Relaxed crystal structures

Al2GeTe (P-4m2), relaxed in r2SCAN:
{"group": "P-4m2", "cell": {"a": 4.222, "c": 5.99}, "sites": [["Al", "2g", 0, 0.5, 0.2094], ["Ge", "1a", 0, 0, 0], ["Te", "1c", 0.5, 0.5, 0.5]]}
